Relaxed structures from a DFT study of an adlayer of NH3 on Ru(10-11)

They can include metastable forms and reference structures, such as a clean host or a free molecule. Learned potentials proposed many of the starting structures, and made any amorphous part.

A slab (H12N4Ru56), relaxed in rev-vdW-DF2 with the first 28 atoms held:
72
Lattice="9.7555 0 0 -4.8777 9.4871 0 0 0 22.5" pbc="T T F"
Ru 3.493 0 6
Ru 8.371 1.355 6
Ru 3.493 2.711 6
Ru -1.385 4.066 6
Ru 3.493 5.421 6
Ru -1.385 6.777 6
Ru 3.493 8.132 6
Ru 0.866 0 6.343
Ru 5.743 1.355 6.343
Ru 0.866 2.711 6.343
Ru 5.744 4.066 6.343
Ru 0.866 5.421 6.343
Ru 5.744 6.777 6.343
Ru 0.866 8.132 6.343
Ru 7.241 0 8.058
Ru 2.363 1.355 8.058
Ru 7.241 2.711 8.058
Ru 2.363 4.066 8.058
Ru -2.515 5.421 8.058
Ru 2.363 6.777 8.058
Ru -2.515 8.132 8.058
Ru 4.614 0 8.401
Ru -0.264 1.355 8.401
Ru 4.614 2.711 8.401
Ru -0.264 4.066 8.401
Ru 4.614 5.421 8.401
Ru -0.264 6.777 8.401
Ru 4.614 8.132 8.401
Ru 6.104 1.359 10.135
Ru 1.22 2.718 10.128
Ru 6.104 4.077 10.139
Ru 1.232 5.436 10.146
Ru 6.109 6.791 10.148
Ru 1.228 0.001 10.154
Ru 1.23 8.136 10.156
Ru 3.479 1.357 10.495
Ru -1.392 2.719 10.477
Ru 3.479 4.074 10.489
Ru -1.385 5.433 10.494
Ru 3.48 6.784 10.514
Ru -1.398 8.14 10.514
Ru 3.489 9.486 10.494
Ru 5.03 0.013 12.147
Ru 0.126 1.368 12.144
Ru 5.043 5.422 12.136
Ru 0.172 6.782 12.145
Ru 5.009 2.717 12.158
Ru 0.137 4.072 12.151
Ru 5.045 8.128 12.154
Ru 7.224 1.392 12.409
Ru 2.335 2.718 12.397
Ru 7.229 4.042 12.415
Ru 2.39 0.029 12.486
Ru 2.395 5.408 12.491
Ru -2.478 6.758 12.495
Ru 2.401 8.165 12.487
N 2.316 0.267 14.687
H 3.336 4.248 14.705
N 2.797 5.122 14.659
H -1.57 5.567 14.71
N -2.057 6.472 14.662
N 2.413 8.422 14.691
H 1.784 1.132 14.842
H 2.044 9.364 14.865
H -1.42 7.193 15.019
H 3.26 0.38 15.072
H 3.38 5.869 15.051
H 3.369 8.368 15.061
H -3.055 8.983 15.148
H 1.933 5.013 15.201
H -2.907 6.421 15.233
H 1.804 7.741 15.155

A slab (H15N5Ru56), relaxed in rev-vdW-DF2 with the first 28 atoms held:
76
Lattice="9.7555 0 0 -4.8777 9.4871 0 0 0 22.5" pbc="T T F"
Ru 3.493 0 6
Ru 8.371 1.355 6
Ru 3.493 2.711 6
Ru -1.385 4.066 6
Ru 3.493 5.421 6
Ru -1.385 6.777 6
Ru 3.493 8.132 6
Ru 0.866 0 6.343
Ru 5.743 1.355 6.343
Ru 0.866 2.711 6.343
Ru 5.744 4.066 6.343
Ru 0.866 5.421 6.343
Ru 5.744 6.777 6.343
Ru 0.866 8.132 6.343
Ru 7.241 0 8.058
Ru 2.363 1.355 8.058
Ru 7.241 2.711 8.058
Ru 2.363 4.066 8.058
Ru -2.515 5.421 8.058
Ru 2.363 6.777 8.058
Ru -2.515 8.132 8.058
Ru 4.614 0 8.401
Ru -0.264 1.355 8.401
Ru 4.614 2.711 8.401
Ru -0.264 4.066 8.401
Ru 4.614 5.421 8.401
Ru -0.264 6.777 8.401
Ru 4.614 8.132 8.401
Ru 1.223 0.008 10.129
Ru 6.1 1.361 10.13
Ru 1.234 2.722 10.141
Ru 6.109 4.082 10.145
Ru 1.233 8.134 10.139
Ru 1.227 5.43 10.163
Ru 6.106 6.776 10.153
Ru 8.358 0.004 10.488
Ru 3.481 1.364 10.484
Ru -1.386 2.717 10.492
Ru 3.482 4.074 10.513
Ru -1.4 5.429 10.506
Ru 3.48 6.779 10.51
Ru -1.386 8.136 10.495
Ru 5.039 2.715 12.131
Ru 0.16 4.06 12.136
Ru 0.154 6.792 12.148
Ru 5.03 8.14 12.13
Ru 5.016 0.011 12.154
Ru 0.139 1.355 12.158
Ru 5.04 5.421 12.162
Ru 2.344 0.008 12.398
Ru 7.221 1.363 12.4
Ru 2.393 2.693 12.487
Ru 7.277 4.057 12.485
Ru 2.398 5.428 12.484
Ru -2.48 6.802 12.48
Ru 2.39 8.164 12.484
H 3.494 1.512 14.598
N 2.909 2.36 14.64
H 3.432 9.341 14.616
H 8.168 2.903 14.712
N 7.646 3.788 14.664
N 2.057 5.428 14.677
N -2.547 7.024 14.688
N 2.84 8.498 14.65
H -2.956 7.954 14.841
H 1.502 4.586 14.866
H 1.464 6.246 14.861
H 3.487 3.112 15.032
H -1.519 4.526 15.062
H -3.159 6.321 15.116
H -1.608 7 15.102
H 3.396 7.749 15.078
H 2.096 2.173 15.238
H 6.774 3.695 15.198
H 2.006 8.701 15.213
H 2.896 5.447 15.27

A slab (H15N5Ru56), relaxed in rev-vdW-DF2 with the first 28 atoms held:
76
Lattice="9.7555 0 0 -4.8777 9.4871 0 0 0 22.5" pbc="T T F"
Ru 3.493 0 6
Ru 8.371 1.355 6
Ru 3.493 2.711 6
Ru -1.385 4.066 6
Ru 3.493 5.421 6
Ru -1.385 6.777 6
Ru 3.493 8.132 6
Ru 0.866 0 6.343
Ru 5.743 1.355 6.343
Ru 0.866 2.711 6.343
Ru 5.744 4.066 6.343
Ru 0.866 5.421 6.343
Ru 5.744 6.777 6.343
Ru 0.866 8.132 6.343
Ru 7.241 0 8.058
Ru 2.363 1.355 8.058
Ru 7.241 2.711 8.058
Ru 2.363 4.066 8.058
Ru -2.515 5.421 8.058
Ru 2.363 6.777 8.058
Ru -2.515 8.132 8.058
Ru 4.614 0 8.401
Ru -0.264 1.355 8.401
Ru 4.614 2.711 8.401
Ru -0.264 4.066 8.401
Ru 4.614 5.421 8.401
Ru -0.264 6.777 8.401
Ru 4.614 8.132 8.401
Ru 1.223 0.01 10.133
Ru 1.23 2.716 10.143
Ru 6.113 4.075 10.138
Ru 1.224 5.431 10.136
Ru 1.231 8.142 10.138
Ru 6.103 1.363 10.163
Ru 6.107 6.778 10.155
Ru 8.346 0.012 10.511
Ru 3.484 1.367 10.481
Ru 8.357 2.713 10.511
Ru 3.491 4.075 10.491
Ru -1.409 5.43 10.504
Ru 3.488 6.787 10.488
Ru -1.39 8.13 10.494
Ru 5.029 2.728 12.131
Ru 0.171 4.069 12.12
Ru 0.159 6.769 12.148
Ru 5.027 8.148 12.128
Ru 0.127 9.477 12.141
Ru 0.153 1.363 12.163
Ru 5.024 5.427 12.157
Ru 2.351 0.021 12.405
Ru 2.357 5.42 12.414
Ru 7.26 1.355 12.49
Ru 2.405 2.716 12.478
Ru 7.259 4.083 12.494
Ru -2.483 6.811 12.481
Ru 2.386 8.118 12.48
N -1.694 4.088 14.602
H -1.022 4.868 14.62
N 2.854 7.831 14.647
N 6.759 1.329 14.671
N 2.604 2.701 14.677
H -1.142 3.222 14.666
H 3.353 6.931 14.653
N -2.628 7.06 14.688
H 6.111 0.535 14.758
H 6.216 2.187 14.829
H -3.083 7.976 14.792
H 3.052 1.824 14.961
H 3.188 3.498 14.953
H 3.503 8.555 14.979
H 1.68 2.775 15.115
H -3.236 6.343 15.1
H -1.717 7.088 15.156
H 2.034 7.761 15.26
H 7.514 1.25 15.365
H 7.419 4.16 15.401

A slab (H15N5Ru56), relaxed in rev-vdW-DF2 with the first 28 atoms held:
76
Lattice="9.7555 0 0 -4.8777 9.4871 0 0 0 22.5" pbc="T T F"
Ru 3.493 0 6
Ru 8.371 1.355 6
Ru 3.493 2.711 6
Ru -1.385 4.066 6
Ru 3.493 5.421 6
Ru -1.385 6.777 6
Ru 3.493 8.132 6
Ru 0.866 0 6.343
Ru 5.743 1.355 6.343
Ru 0.866 2.711 6.343
Ru 5.744 4.066 6.343
Ru 0.866 5.421 6.343
Ru 5.744 6.777 6.343
Ru 0.866 8.132 6.343
Ru 7.241 0 8.058
Ru 2.363 1.355 8.058
Ru 7.241 2.711 8.058
Ru 2.363 4.066 8.058
Ru -2.515 5.421 8.058
Ru 2.363 6.777 8.058
Ru -2.515 8.132 8.058
Ru 4.614 0 8.401
Ru -0.264 1.355 8.401
Ru 4.614 2.711 8.401
Ru -0.264 4.066 8.401
Ru 4.614 5.421 8.401
Ru -0.264 6.777 8.401
Ru 4.614 8.132 8.401
Ru 6.102 1.359 10.125
Ru 1.222 2.719 10.128
Ru 1.232 5.433 10.143
Ru 6.111 6.785 10.145
Ru 1.228 0.002 10.154
Ru 6.106 4.079 10.155
Ru 1.23 8.136 10.151
Ru 3.48 1.355 10.492
Ru -1.399 2.724 10.49
Ru 3.489 4.076 10.486
Ru -1.395 5.425 10.509
Ru 3.483 6.785 10.51
Ru -1.398 8.14 10.508
Ru 3.489 9.486 10.489
Ru 0.122 1.371 12.144
Ru 5.002 2.708 12.148
Ru 5.048 5.429 12.138
Ru 0.179 6.777 12.129
Ru 5.024 0.003 12.15
Ru 0.156 4.075 12.152
Ru 5.044 8.133 12.15
Ru 7.216 1.361 12.393
Ru 2.34 2.719 12.397
Ru 2.389 0.037 12.484
Ru 7.271 4.045 12.485
Ru 2.402 5.41 12.488
Ru -2.489 6.782 12.5
Ru 2.404 8.159 12.482
N -1.727 6.795 14.607
N 2.198 0.308 14.686
N 7.152 3.764 14.69
H 3.323 4.22 14.687
N 2.863 5.14 14.651
H -1.101 5.982 14.674
H -1.137 7.635 14.668
N 2.411 8.386 14.688
H 1.639 1.168 14.765
H 6.588 2.909 14.781
H 1.956 9.292 14.857
H 3.537 5.842 14.976
H 3.372 8.421 15.047
H 3.102 0.454 15.15
H -1.68 3.601 15.108
H -3.202 9.031 15.128
H 6.662 4.527 15.169
H 1.873 7.654 15.163
H 2.031 5.122 15.251
H -2.41 6.784 15.377

A slab (H15N5Ru56), relaxed in rev-vdW-DF2 with the first 28 atoms held:
76
Lattice="9.7555 0 0 -4.8777 9.4871 0 0 0 22.5" pbc="T T F"
Ru 3.493 0 6
Ru 8.371 1.355 6
Ru 3.493 2.711 6
Ru -1.385 4.066 6
Ru 3.493 5.421 6
Ru -1.385 6.777 6
Ru 3.493 8.132 6
Ru 0.866 0 6.343
Ru 5.743 1.355 6.343
Ru 0.866 2.711 6.343
Ru 5.744 4.066 6.343
Ru 0.866 5.421 6.343
Ru 5.744 6.777 6.343
Ru 0.866 8.132 6.343
Ru 7.241 0 8.058
Ru 2.363 1.355 8.058
Ru 7.241 2.711 8.058
Ru 2.363 4.066 8.058
Ru -2.515 5.421 8.058
Ru 2.363 6.777 8.058
Ru -2.515 8.132 8.058
Ru 4.614 0 8.401
Ru -0.264 1.355 8.401
Ru 4.614 2.711 8.401
Ru -0.264 4.066 8.401
Ru 4.614 5.421 8.401
Ru -0.264 6.777 8.401
Ru 4.614 8.132 8.401
Ru 1.226 0.005 10.147
Ru 6.107 1.367 10.145
Ru 1.223 2.719 10.144
Ru 6.095 6.785 10.121
Ru 1.217 8.134 10.147
Ru 6.103 4.068 10.154
Ru 1.225 5.434 10.159
Ru 8.358 0.005 10.492
Ru 3.489 1.357 10.498
Ru 8.344 2.717 10.506
Ru 3.482 4.074 10.487
Ru -1.377 5.429 10.506
Ru 3.471 6.783 10.486
Ru -1.387 8.134 10.502
Ru 5.037 0.01 12.145
Ru 0.153 1.364 12.133
Ru 0.158 4.051 12.149
Ru 5.023 5.426 12.122
Ru 5.011 2.712 12.154
Ru 0.122 6.778 12.212
Ru 5.007 8.142 12.159
Ru 2.353 2.714 12.418
Ru -2.572 6.794 12.388
Ru 2.376 8.141 12.414
Ru 2.393 0.002 12.477
Ru 7.267 1.354 12.487
Ru 7.268 4.095 12.48
Ru 2.422 5.42 12.488
N -0.085 6.745 14.402
N 2.354 0.158 14.687
H 8.133 0.158 14.705
N 7.732 1.104 14.655
N 7.01 4.187 14.69
H 3.575 4.515 14.695
N 2.905 5.296 14.668
H 0.068 5.776 14.706
H -1.033 7.043 14.663
H 0.611 7.38 14.813
H 1.817 1.011 14.889
H 8.461 1.769 14.939
H 6.279 3.501 14.913
H 6.642 5.127 14.884
H 3.392 6.159 14.941
H 3.299 0.259 15.069
H -3.002 8.835 15.095
H 6.92 1.159 15.281
H -1.908 4.017 15.257
H 2.145 5.093 15.326

A slab (H18N6Ru56), relaxed in rev-vdW-DF2 with the first 28 atoms held:
80
Lattice="9.7555 0 0 -4.8777 9.4871 0 0 0 22.5" pbc="T T F"
Ru 3.493 0 6
Ru 8.371 1.355 6
Ru 3.493 2.711 6
Ru -1.385 4.066 6
Ru 3.493 5.421 6
Ru -1.385 6.777 6
Ru 3.493 8.132 6
Ru 0.866 0 6.343
Ru 5.743 1.355 6.343
Ru 0.866 2.711 6.343
Ru 5.744 4.066 6.343
Ru 0.866 5.421 6.343
Ru 5.744 6.777 6.343
Ru 0.866 8.132 6.343
Ru 7.241 0 8.058
Ru 2.363 1.355 8.058
Ru 7.241 2.711 8.058
Ru 2.363 4.066 8.058
Ru -2.515 5.421 8.058
Ru 2.363 6.777 8.058
Ru -2.515 8.132 8.058
Ru 4.614 0 8.401
Ru -0.264 1.355 8.401
Ru 4.614 2.711 8.401
Ru -0.264 4.066 8.401
Ru 4.614 5.421 8.401
Ru -0.264 6.777 8.401
Ru 4.614 8.132 8.401
Ru 1.222 0.011 10.124
Ru 1.232 2.72 10.138
Ru 6.111 4.076 10.137
Ru 6.108 6.774 10.15
Ru 1.237 8.136 10.135
Ru 6.103 1.362 10.159
Ru 1.228 5.432 10.159
Ru 8.346 0.013 10.503
Ru 3.486 1.366 10.475
Ru 8.357 2.711 10.507
Ru 3.481 4.079 10.508
Ru -1.401 5.429 10.499
Ru 3.48 6.779 10.501
Ru -1.387 8.133 10.49
Ru 5.026 2.727 12.125
Ru 0.163 4.059 12.119
Ru 0.154 6.782 12.145
Ru 5.039 8.142 12.108
Ru 0.126 9.482 12.141
Ru 0.151 1.355 12.16
Ru 5.041 5.432 12.16
Ru 2.351 0.013 12.395
Ru 7.258 1.361 12.483
Ru 2.394 2.695 12.477
Ru 7.261 4.078 12.485
Ru 2.399 5.423 12.483
Ru -2.476 6.808 12.48
Ru 2.381 8.141 12.484
H 3.329 1.465 14.635
N -1.774 4.085 14.615
H 3.837 7.325 14.608
N 3.225 8.154 14.596
H 3.844 8.977 14.602
N 6.741 1.338 14.672
N 2.822 2.362 14.653
H -1.164 3.259 14.683
H -1.17 4.915 14.668
N 2.022 5.4 14.682
N -2.553 7.11 14.693
H 6.136 0.509 14.756
H 6.146 2.167 14.788
H 1.442 4.566 14.825
H -3.036 8.015 14.776
H 1.435 6.226 14.855
H 3.45 3.075 15.045
H -1.619 7.202 15.11
H 1.983 2.251 15.236
H -3.108 6.398 15.182
H 2.826 5.384 15.324
H 7.473 1.322 15.395
H 7.3 4.096 15.386
H 2.625 8.158 15.433

A slab (H18N6Ru56), relaxed in rev-vdW-DF2 with the first 28 atoms held:
80
Lattice="9.7555 0 0 -4.8777 9.4871 0 0 0 22.5" pbc="T T F"
Ru 3.493 0 6
Ru 8.371 1.355 6
Ru 3.493 2.711 6
Ru -1.385 4.066 6
Ru 3.493 5.421 6
Ru -1.385 6.777 6
Ru 3.493 8.132 6
Ru 0.866 0 6.343
Ru 5.743 1.355 6.343
Ru 0.866 2.711 6.343
Ru 5.744 4.066 6.343
Ru 0.866 5.421 6.343
Ru 5.744 6.777 6.343
Ru 0.866 8.132 6.343
Ru 7.241 0 8.058
Ru 2.363 1.355 8.058
Ru 7.241 2.711 8.058
Ru 2.363 4.066 8.058
Ru -2.515 5.421 8.058
Ru 2.363 6.777 8.058
Ru -2.515 8.132 8.058
Ru 4.614 0 8.401
Ru -0.264 1.355 8.401
Ru 4.614 2.711 8.401
Ru -0.264 4.066 8.401
Ru 4.614 5.421 8.401
Ru -0.264 6.777 8.401
Ru 4.614 8.132 8.401
Ru 1.222 0.011 10.124
Ru 1.232 2.72 10.139
Ru 6.111 4.076 10.137
Ru 6.109 6.774 10.15
Ru 1.238 8.137 10.135
Ru 6.103 1.362 10.159
Ru 1.228 5.432 10.159
Ru 8.346 0.013 10.503
Ru 3.486 1.366 10.475
Ru 8.358 2.711 10.507
Ru 3.481 4.079 10.508
Ru -1.401 5.43 10.499
Ru 3.48 6.779 10.501
Ru -1.387 8.133 10.49
Ru 5.026 2.728 12.125
Ru 0.163 4.059 12.119
Ru 0.154 6.782 12.145
Ru 5.038 8.142 12.108
Ru 0.127 9.483 12.141
Ru 0.151 1.355 12.16
Ru 5.041 5.432 12.16
Ru 2.351 0.012 12.395
Ru 7.259 1.362 12.483
Ru 2.394 2.694 12.478
Ru 7.261 4.078 12.486
Ru 2.399 5.423 12.483
Ru -2.476 6.808 12.48
Ru 2.381 8.141 12.484
H 3.327 1.457 14.631
N -1.764 4.096 14.614
H -1.156 4.924 14.649
H 3.83 7.341 14.624
N 3.215 8.166 14.6
H 3.832 8.992 14.601
N 6.738 1.355 14.671
N 2.828 2.359 14.653
H -1.155 3.269 14.688
N 2.037 5.396 14.682
N -2.564 7.104 14.693
H 6.122 0.535 14.763
H 6.154 2.194 14.777
H 1.46 4.559 14.828
H -3.034 8.015 14.777
H 1.45 6.22 14.864
H 3.467 3.065 15.04
H -1.634 7.178 15.123
H 1.994 2.255 15.243
H -3.136 6.396 15.167
H 2.848 5.38 15.315
H 7.468 1.338 15.396
H 7.32 4.121 15.393
H 2.609 8.177 15.431

A slab (H18N6Ru56), relaxed in rev-vdW-DF2 with the first 28 atoms held:
80
Lattice="9.7555 0 0 -4.8777 9.4871 0 0 0 22.5" pbc="T T F"
Ru 3.493 0 6
Ru 8.371 1.355 6
Ru 3.493 2.711 6
Ru -1.385 4.066 6
Ru 3.493 5.421 6
Ru -1.385 6.777 6
Ru 3.493 8.132 6
Ru 0.866 0 6.343
Ru 5.743 1.355 6.343
Ru 0.866 2.711 6.343
Ru 5.744 4.066 6.343
Ru 0.866 5.421 6.343
Ru 5.744 6.777 6.343
Ru 0.866 8.132 6.343
Ru 7.241 0 8.058
Ru 2.363 1.355 8.058
Ru 7.241 2.711 8.058
Ru 2.363 4.066 8.058
Ru -2.515 5.421 8.058
Ru 2.363 6.777 8.058
Ru -2.515 8.132 8.058
Ru 4.614 0 8.401
Ru -0.264 1.355 8.401
Ru 4.614 2.711 8.401
Ru -0.264 4.066 8.401
Ru 4.614 5.421 8.401
Ru -0.264 6.777 8.401
Ru 4.614 8.132 8.401
Ru 1.213 0.002 10.136
Ru 1.23 2.721 10.145
Ru 6.109 4.074 10.148
Ru 1.23 5.425 10.149
Ru 1.218 8.138 10.111
Ru 6.103 1.365 10.152
Ru 6.106 6.783 10.167
Ru 8.368 0.003 10.502
Ru 3.479 1.362 10.483
Ru 8.359 2.715 10.508
Ru 3.482 4.074 10.505
Ru -1.403 5.428 10.502
Ru 3.503 6.785 10.499
Ru -1.407 8.134 10.484
Ru 4.989 0.002 12.146
Ru 5.034 2.719 12.133
Ru 0.167 4.07 12.13
Ru 0.149 6.767 12.131
Ru 0.154 1.372 12.154
Ru 5.053 5.41 12.153
Ru 4.992 8.137 12.209
Ru 2.367 0.025 12.397
Ru 2.301 8.14 12.377
Ru 7.26 1.329 12.481
Ru 2.398 2.711 12.485
Ru 7.267 4.061 12.497
Ru 2.406 5.451 12.474
Ru -2.457 6.8 12.486
N 4.728 8.136 14.396
N -1.805 4.045 14.621
H 3.726 8.235 14.612
N 6.882 1.183 14.691
H 3.26 1.503 14.683
N 2.847 2.446 14.657
H -1.255 3.184 14.734
H -1.148 4.829 14.698
N 2.279 5.546 14.693
H -0.997 7.098 14.747
N -2.021 7.204 14.685
H 6.35 0.305 14.763
H 5.074 7.244 14.77
H -2.202 8.209 14.826
H -4.512 8.936 14.785
H 6.251 1.955 14.939
H 1.88 6.469 14.905
H 3.562 3.114 14.973
H 1.609 4.828 14.993
H 3.172 5.427 15.186
H 7.681 1.156 15.337
H 2.026 2.467 15.273
H 7.225 4.117 15.347
H -2.474 6.668 15.438

A slab (H18N6Ru56), relaxed in rev-vdW-DF2 with the first 28 atoms held:
80
Lattice="9.7555 0 0 -4.8777 9.4871 0 0 0 22.5" pbc="T T F"
Ru 3.493 0 6
Ru 8.371 1.355 6
Ru 3.493 2.711 6
Ru -1.385 4.066 6
Ru 3.493 5.421 6
Ru -1.385 6.777 6
Ru 3.493 8.132 6
Ru 0.866 0 6.343
Ru 5.743 1.355 6.343
Ru 0.866 2.711 6.343
Ru 5.744 4.066 6.343
Ru 0.866 5.421 6.343
Ru 5.744 6.777 6.343
Ru 0.866 8.132 6.343
Ru 7.241 0 8.058
Ru 2.363 1.355 8.058
Ru 7.241 2.711 8.058
Ru 2.363 4.066 8.058
Ru -2.515 5.421 8.058
Ru 2.363 6.777 8.058
Ru -2.515 8.132 8.058
Ru 4.614 0 8.401
Ru -0.264 1.355 8.401
Ru 4.614 2.711 8.401
Ru -0.264 4.066 8.401
Ru 4.614 5.421 8.401
Ru -0.264 6.777 8.401
Ru 4.614 8.132 8.401
Ru 1.22 2.716 10.143
Ru 6.088 6.787 10.133
Ru 1.211 8.132 10.134
Ru 1.222 0 10.161
Ru 6.1 1.366 10.15
Ru 6.1 4.068 10.151
Ru 1.222 5.436 10.161
Ru 3.481 1.358 10.489
Ru 8.343 2.714 10.505
Ru 3.481 4.072 10.49
Ru -1.384 5.432 10.501
Ru 3.484 6.788 10.494
Ru -1.396 8.13 10.494
Ru 3.493 9.485 10.505
Ru 5.022 0.011 12.132
Ru 0.146 1.376 12.145
Ru 0.145 4.054 12.143
Ru 5.025 5.419 12.133
Ru 4.997 2.715 12.159
Ru 0.12 6.767 12.213
Ru 4.996 8.145 12.213
Ru 2.345 2.716 12.409
Ru -2.541 6.778 12.388
Ru 2.333 8.143 12.389
Ru 2.415 0.006 12.482
Ru 7.264 1.346 12.473
Ru 7.262 4.086 12.474
Ru 2.417 5.426 12.484
N -0.085 6.778 14.404
N 4.783 8.15 14.403
H -1.034 7.103 14.643
H 3.835 7.821 14.637
N 2.66 0.365 14.691
H 3.603 0.774 14.747
N 7.168 1.181 14.693
N 7.214 4.254 14.695
H 3.626 4.644 14.729
N 2.685 5.06 14.689
H 0.063 5.831 14.77
H 0.615 7.434 14.779
H 5.485 7.501 14.786
H 4.921 9.101 14.764
H 7.074 0.177 14.892
H -2.619 5.259 14.898
H 1.987 1.099 14.951
H 6.306 1.641 15.009
H 6.359 3.804 15.042
H 2.01 4.332 14.96
H 7.985 1.557 15.19
H -1.712 3.87 15.163
H 2.633 5.847 15.348
H -2.287 9.065 15.348

A slab (H21N7Ru56), relaxed in rev-vdW-DF2 with the first 28 atoms held:
84
Lattice="9.7555 0 0 -4.8777 9.4871 0 0 0 22.5" pbc="T T F"
Ru 3.493 0 6
Ru 8.371 1.355 6
Ru 3.493 2.711 6
Ru -1.385 4.066 6
Ru 3.493 5.421 6
Ru -1.385 6.777 6
Ru 3.493 8.132 6
Ru 0.866 0 6.343
Ru 5.743 1.355 6.343
Ru 0.866 2.711 6.343
Ru 5.744 4.066 6.343
Ru 0.866 5.421 6.343
Ru 5.744 6.777 6.343
Ru 0.866 8.132 6.343
Ru 7.241 0 8.058
Ru 2.363 1.355 8.058
Ru 7.241 2.711 8.058
Ru 2.363 4.066 8.058
Ru -2.515 5.421 8.058
Ru 2.363 6.777 8.058
Ru -2.515 8.132 8.058
Ru 4.614 0 8.401
Ru -0.264 1.355 8.401
Ru 4.614 2.711 8.401
Ru -0.264 4.066 8.401
Ru 4.614 5.421 8.401
Ru -0.264 6.777 8.401
Ru 4.614 8.132 8.401
Ru 1.237 0.007 10.133
Ru 6.115 4.071 10.133
Ru 1.238 5.433 10.138
Ru 1.238 8.133 10.139
Ru 6.105 1.367 10.154
Ru 1.227 2.714 10.153
Ru 6.11 6.785 10.153
Ru 8.356 0.009 10.504
Ru 3.475 1.363 10.494
Ru 8.354 2.714 10.492
Ru 3.478 4.07 10.502
Ru -1.395 5.433 10.498
Ru 3.481 6.782 10.491
Ru -1.393 8.133 10.496
Ru 0.132 1.35 12.145
Ru 5.009 2.726 12.144
Ru 0.161 4.08 12.106
Ru 5.041 5.428 12.119
Ru 5.04 8.133 12.12
Ru 0.162 9.481 12.106
Ru 0.178 6.78 12.156
Ru 2.384 0.003 12.473
Ru 7.258 1.376 12.483
Ru 2.379 2.707 12.482
Ru 7.262 4.079 12.473
Ru 2.394 5.426 12.488
Ru -2.471 6.785 12.472
Ru 2.395 8.142 12.486
N 3.186 0.035 14.605
H 3.712 0.919 14.601
H 6.036 2.312 14.646
H -1.158 3.176 14.607
N -1.689 4.057 14.606
H -1.006 4.828 14.607
N 3.07 5.255 14.621
N 3.037 8.303 14.628
H -1.003 8.755 14.613
N 6.659 1.49 14.702
H 1.154 1.792 14.657
N 1.783 2.61 14.703
H 3.413 4.289 14.686
H 3.903 5.845 14.732
N -2.82 6.791 14.682
H 3.367 9.273 14.703
H 6.062 0.666 14.84
H 1.194 3.441 14.832
H 6.353 5.959 14.834
H -3.407 7.622 14.824
H 3.871 7.72 14.757
H -2.025 6.796 15.337
H 7.469 4.106 15.443
H 2.391 5.458 15.367
H 2.34 8.093 15.355
H -2.29 9.473 15.442
H 7.299 1.586 15.505
H 2.424 2.516 15.506

A slab (H21N7Ru56), relaxed in rev-vdW-DF2 with the first 28 atoms held:
84
Lattice="9.7555 0 0 -4.8777 9.4871 0 0 0 22.5" pbc="T T F"
Ru 3.493 0 6
Ru 8.371 1.355 6
Ru 3.493 2.711 6
Ru -1.385 4.066 6
Ru 3.493 5.421 6
Ru -1.385 6.777 6
Ru 3.493 8.132 6
Ru 0.866 0 6.343
Ru 5.743 1.355 6.343
Ru 0.866 2.711 6.343
Ru 5.744 4.066 6.343
Ru 0.866 5.421 6.343
Ru 5.744 6.777 6.343
Ru 0.866 8.132 6.343
Ru 7.241 0 8.058
Ru 2.363 1.355 8.058
Ru 7.241 2.711 8.058
Ru 2.363 4.066 8.058
Ru -2.515 5.421 8.058
Ru 2.363 6.777 8.058
Ru -2.515 8.132 8.058
Ru 4.614 0 8.401
Ru -0.264 1.355 8.401
Ru 4.614 2.711 8.401
Ru -0.264 4.066 8.401
Ru 4.614 5.421 8.401
Ru -0.264 6.777 8.401
Ru 4.614 8.132 8.401
Ru 1.242 0.003 10.138
Ru 6.119 1.365 10.139
Ru 6.106 4.069 10.149
Ru 1.231 5.427 10.134
Ru 6.105 6.787 10.149
Ru 1.227 2.724 10.152
Ru 1.226 8.133 10.152
Ru 3.481 1.369 10.498
Ru 8.355 2.719 10.492
Ru 3.478 4.069 10.496
Ru -1.403 5.427 10.511
Ru 3.476 6.784 10.498
Ru -1.4 8.134 10.491
Ru 3.482 9.486 10.496
Ru 5.043 0.007 12.1
Ru 0.167 1.357 12.1
Ru 0.138 4.071 12.144
Ru 5.023 5.426 12.112
Ru 0.137 6.779 12.145
Ru 5.029 2.704 12.153
Ru 5.024 8.147 12.152
Ru 2.389 0.015 12.482
Ru 7.269 1.355 12.485
Ru 2.392 2.726 12.476
Ru 7.262 4.071 12.476
Ru 2.372 5.427 12.469
Ru -2.493 6.787 12.477
Ru 2.388 8.131 12.476
H 8.818 0.402 14.461
H 3.941 0.935 14.479
N 3.317 0.122 14.622
N 8.207 1.222 14.623
H 3.726 4.609 14.634
N 3.107 5.432 14.612
H 3.708 6.268 14.63
H -0.956 8.778 14.648
H -0.929 2.043 14.664
N 1.939 2.723 14.681
N 6.992 3.918 14.68
N -2.822 6.949 14.675
N 1.921 8.135 14.682
H 1.42 1.846 14.805
H 6.732 2.935 14.819
H 1.277 3.505 14.782
H 1.258 7.353 14.777
H -3.109 7.927 14.802
H 1.399 9.012 14.801
H 6.119 6.379 14.921
H 6.179 4.472 14.966
H -1.944 4.165 15.252
H -2.027 6.718 15.286
H 2.685 2.79 15.387
H 2.472 5.428 15.424
H 2.658 8.068 15.397
H 2.828 0.215 15.526
H 7.722 1.119 15.528
